Relaxed point defects in ZnS (P63mc)

Each is one defect in a periodic cell, named by the atoms that it adds and removes. Nearby atoms may have rearranged, and its site needn't be the most stable one. Unless it was free, the lattice is the bulk crystal's, which may come from another functional.

One interstitial O atom (OS28Zn28, charge -2), relaxed in r2SCAN:
57
Lattice="-7.6173 -6.5968 0 -9.5216 3.2984 0 0 0 -12.4649" pbc="T T T"
Zn -3.803 -0.002 -12.413
S -17.124 -3.291 -10.218
S -13.348 -3.296 -10.207
S -9.578 -3.29 -10.159
S -5.709 -3.309 -10.205
S -7.596 -0.058 -10.16
S -11.381 0.05 -10.16
S -3.798 -0.003 -10.092
Zn -7.643 -4.381 -9.425
Zn -13.295 -1.079 -9.43
Zn -7.616 2.166 -9.42
Zn -11.473 -4.385 -9.301
Zn -9.517 -1.098 -9.334
Zn -5.694 -1.143 -9.301
Zn -1.855 -1.061 -9.296
S -7.802 -4.28 -7.164
S -13.15 -1.009 -7.167
S -7.623 2.004 -7.157
S -11.589 -4.372 -6.993
S -5.65 -1.255 -6.993
S -9.511 -1.093 -7.016
S -1.803 -0.975 -6.986
Zn -9.671 -3.303 -6.283
Zn -7.531 -0.111 -6.284
Zn -3.808 0.001 -6.285
Zn -11.367 0.12 -6.293
Zn -5.704 -3.619 -6.163
Zn -16.874 -3.116 -6.156
Zn -13.618 -3.147 -6.151
O -15.241 -2.192 -5.513
S -9.487 -3.289 -3.924
S -11.441 -0.027 -3.931
S -7.642 0.032 -3.926
S -3.801 0.005 -3.919
S -13.203 -3.396 -3.793
S -5.696 -3.133 -3.787
S -0.154 -0.064 -3.798
Zn -15.242 -2.195 -3.519
Zn -9.576 -5.471 -3.095
Zn -11.387 -2.217 -3.131
Zn -3.762 -2.161 -3.1
Zn -7.626 -2.148 -3.116
Zn -5.706 1.038 -3.103
Zn -9.564 1.069 -3.126
S -15.238 -2.199 -0.919
S -9.551 -5.478 -0.751
S -11.439 -2.173 -0.792
S -7.64 -2.223 -0.777
S -3.776 -2.186 -0.758
S -9.49 1.078 -0.782
S -5.705 1.069 -0.76
Zn -17.102 -3.274 -0.082
Zn -13.38 -3.282 -0.076
Zn -5.699 -3.348 -0.071
Zn -9.563 -3.273 0
Zn -11.391 0.02 -0.002
Zn -7.601 -0.038 -0.003

One interstitial O atom (OS28Zn28), loosely relaxed in r2SCAN:
57
Lattice="-7.6173 -6.5968 0 -9.5216 3.2984 0 0 0 -12.4649" pbc="T T T"
Zn -7.596 -6.578 -12.462
Zn -9.535 -3.268 -12.458
Zn -7.614 0.019 -12.459
Zn -5.709 -3.289 -12.45
Zn -11.426 0.026 -12.443
S -8.029 -6.343 -10.153
S -3.971 0.075 -10.151
S -13.311 -3.268 -10.139
S -5.729 -3.317 -10.12
S -9.617 -3.131 -10.132
S -7.649 -0.013 -10.123
S -11.496 0.071 -10.114
Zn -11.422 -4.343 -9.33
Zn -7.737 -4.152 -9.334
Zn -13.354 -1.107 -9.304
Zn -5.774 -1.132 -9.332
Zn -2.166 -1.069 -9.344
Zn -9.594 -0.961 -9.287
Zn -7.275 2.015 -9.135
O -8.892 3.047 -9.016
S -11.35 -4.404 -7.002
S -7.592 -4.349 -7.026
S -13.295 -1.114 -6.98
S -9.49 -1.075 -6.968
S -5.665 -1.129 -7.004
S -1.901 -1.105 -7.038
S -7.396 2.096 -6.823
Zn -9.396 3.253 -6.6
Zn -9.48 -3.288 -6.197
Zn -5.676 -3.319 -6.21
Zn -11.405 0.016 -6.209
Zn -3.774 -0.001 -6.208
Zn -13.193 -3.286 -6.137
Zn -7.557 -0.088 -6.129
S -17.118 -3.298 -4.03
S -9.488 -3.296 -3.872
S -5.688 -3.315 -3.88
S -11.402 0.025 -3.883
S -3.777 0.005 -3.881
S -13.283 -3.279 -3.831
S -7.599 -0.015 -3.819
Zn -9.454 -5.522 -3.133
Zn -15.263 -2.237 -3.14
Zn -11.381 -2.172 -3.1
Zn -7.585 -2.219 -3.08
Zn -3.797 -2.2 -3.103
Zn -5.685 1.104 -3.108
Zn -9.502 1.161 -3.125
S -9.523 -5.481 -0.762
S -15.233 -2.186 -0.777
S -11.43 -2.168 -0.775
S -3.809 -2.189 -0.765
S -9.521 1.122 -0.761
S -5.72 1.118 -0.775
S -7.617 -2.192 -0.747
Zn -13.327 -3.287 -0.006
Zn -3.824 0.016 -0.013

One interstitial O atom (OS28Zn28, charge +2), loosely relaxed in r2SCAN:
57
Lattice="-7.6173 -6.5968 0 -9.5216 3.2984 0 0 0 -12.4649" pbc="T T T"
Zn -0.025 -0.019 -12.458
Zn -9.569 -3.339 -12.449
Zn -7.652 -0.029 -12.436
Zn -3.821 -0.041 -12.441
S -13.346 -3.356 -10.258
S -5.778 -3.249 -10.26
S -11.394 0.033 -10.177
S -7.614 -6.589 -10.141
S -9.528 -3.309 -10.128
S -7.634 0.021 -10.121
S -3.811 -0.001 -10.123
Zn -13.339 -1.073 -9.823
Zn -11.458 -4.389 -9.384
Zn -7.599 -4.395 -9.377
Zn -9.53 -1.111 -9.382
Zn -5.731 -1.1 -9.392
Zn -1.903 -1.08 -9.375
Zn -7.611 2.235 -9.344
O -13.839 -1.463 -7.993
S -11.48 -4.38 -7.032
S -7.64 -4.376 -7.026
S -9.568 -1.103 -7.041
S -5.735 -1.102 -7.043
S -1.922 -1.074 -7.037
S -7.621 2.213 -6.999
S -13.383 -1.143 -6.525
Zn -9.565 -3.305 -6.256
Zn -7.66 0.009 -6.269
Zn -7.634 -6.575 -6.238
Zn -3.832 0.01 -6.245
Zn -11.363 0.091 -6.202
Zn -5.931 -3.175 -6.085
Zn -13.359 -3.484 -6.02
S -9.542 -3.338 -3.929
S -11.433 -0.028 -3.888
S -7.654 -0.023 -3.937
S -3.819 -0.036 -3.92
S -0.034 -0.02 -3.92
S -5.753 -3.326 -3.813
S -13.352 -3.389 -3.748
Zn -9.553 -5.524 -3.1
Zn -15.286 -2.258 -3.087
Zn -11.418 -2.233 -3.111
Zn -7.703 -2.187 -3.108
Zn -3.809 -2.211 -3.098
Zn -5.729 0.983 -3.076
Zn -9.526 1.098 -3.107
S -9.55 -5.524 -0.776
S -15.262 -2.216 -0.778
S -11.437 -2.215 -0.801
S -7.698 -2.201 -0.806
S -3.817 -2.227 -0.782
S -5.731 1.018 -0.775
S -9.522 1.093 -0.793
Zn -13.342 -3.362 -0.103
Zn -5.781 -3.291 -0.099
Zn -11.417 -0.011 -0.042

One interstitial O atom (OS28Zn28, charge -1, atomic moments summing to 0.8 μB), loosely relaxed in r2SCAN:
57
Lattice="-7.6173 -6.5968 0 -9.5216 3.2984 0 0 0 -12.4649" pbc="T T T"
Zn -7.602 -0.033 -12.451
Zn -3.807 -0.009 -12.432
S -7.607 -6.582 -10.205
S -13.345 -3.283 -10.193
S -9.571 -3.276 -10.168
S -5.717 -3.301 -10.2
S -11.393 0.054 -10.159
S -7.607 -0.014 -10.127
S -3.808 0.008 -10.107
Zn -7.65 -4.372 -9.438
Zn -13.305 -1.068 -9.435
Zn -7.616 2.216 -9.399
Zn -11.463 -4.375 -9.324
Zn -9.526 -1.087 -9.342
Zn -5.701 -1.131 -9.326
Zn -1.873 -1.056 -9.318
S -7.789 -4.28 -7.156
S -13.166 -0.992 -7.155
S -7.623 2.1 -7.083
S -11.569 -4.356 -7.002
S -5.667 -1.21 -7.005
S -9.502 -1.059 -7.016
S -1.813 -0.974 -6.996
Zn -9.656 -3.272 -6.284
Zn -3.808 0.016 -6.28
Zn -11.366 0.125 -6.279
Zn -5.708 -3.577 -6.23
Zn -7.541 -0.079 -6.249
Zn -7.441 -6.409 -6.145
Zn -13.52 -3.139 -6.146
O -15.238 -2.2 -5.515
S -9.494 -3.315 -3.933
S -5.698 -3.241 -3.863
S -11.436 -0.045 -3.932
S -7.636 0.004 -3.908
S -3.809 -0.026 -3.925
S -13.196 -3.407 -3.805
S -0.145 -0.083 -3.805
Zn -15.235 -2.276 -3.437
Zn -9.584 -5.497 -3.091
Zn -11.377 -2.227 -3.11
Zn -7.63 -2.195 -3.139
Zn -3.763 -2.202 -3.122
Zn -9.563 1.044 -3.102
Zn -5.7 1.021 -3.094
S -15.234 -2.206 -0.91
S -9.544 -5.49 -0.757
S -11.429 -2.181 -0.786
S -7.621 -2.216 -0.8
S -3.787 -2.2 -0.785
S -9.491 1.074 -0.772
S -5.71 1.073 -0.76
Zn -17.105 -3.283 -0.074
Zn -13.366 -3.284 -0.064
Zn -5.698 -3.347 -0.066
Zn -9.539 -3.282 -0.018
Zn -11.401 0.015 -0.007

One interstitial O atom (OS28Zn28, charge +1, atomic moments summing to 0.7 μB), loosely relaxed in r2SCAN:
57
Lattice="-7.6173 -6.5968 0 -9.5216 3.2984 0 0 0 -12.4649" pbc="T T T"
Zn -9.563 -3.33 -12.453
Zn -7.644 -0.017 -12.452
Zn -0.023 -0.007 -12.462
Zn -3.814 -0.027 -12.445
S -13.344 -3.353 -10.254
S -5.778 -3.26 -10.251
S -11.393 0.036 -10.174
S -7.617 -6.595 -10.14
S -9.532 -3.311 -10.127
S -7.637 0.009 -10.131
S -3.818 0.002 -10.123
Zn -13.331 -1.074 -9.829
Zn -11.452 -4.385 -9.389
Zn -7.607 -4.398 -9.384
Zn -9.524 -1.113 -9.385
Zn -5.728 -1.099 -9.401
Zn -1.906 -1.072 -9.379
Zn -7.612 2.224 -9.371
O -13.838 -1.445 -7.981
S -11.478 -4.385 -7.033
S -7.654 -4.39 -7.031
S -9.549 -1.113 -7.042
S -5.72 -1.12 -7.045
S -1.925 -1.081 -7.038
S -7.643 2.199 -7.018
S -13.372 -1.137 -6.511
Zn -7.647 -0.009 -6.266
Zn -7.642 -6.587 -6.229
Zn -9.57 -3.311 -6.24
Zn -3.828 0.003 -6.238
Zn -11.335 0.082 -6.202
Zn -5.973 -3.18 -6.067
Zn -13.377 -3.543 -6.031
S -9.545 -3.333 -3.916
S -11.439 -0.021 -3.887
S -7.656 -0.022 -3.935
S -3.82 -0.022 -3.914
S -0.036 -0.018 -3.912
S -13.352 -3.371 -3.768
S -5.753 -3.313 -3.803
Zn -9.551 -5.522 -3.096
Zn -15.291 -2.252 -3.09
Zn -11.418 -2.228 -3.105
Zn -7.703 -2.191 -3.095
Zn -3.806 -2.2 -3.099
Zn -5.741 0.99 -3.086
Zn -9.527 1.094 -3.107
S -9.55 -5.518 -0.771
S -15.265 -2.212 -0.778
S -11.44 -2.212 -0.791
S -7.689 -2.203 -0.789
S -3.814 -2.217 -0.783
S -5.725 1.027 -0.781
S -9.522 1.099 -0.786
Zn -13.348 -3.354 -0.11
Zn -5.763 -3.286 -0.104
Zn -11.415 -0.002 -0.047
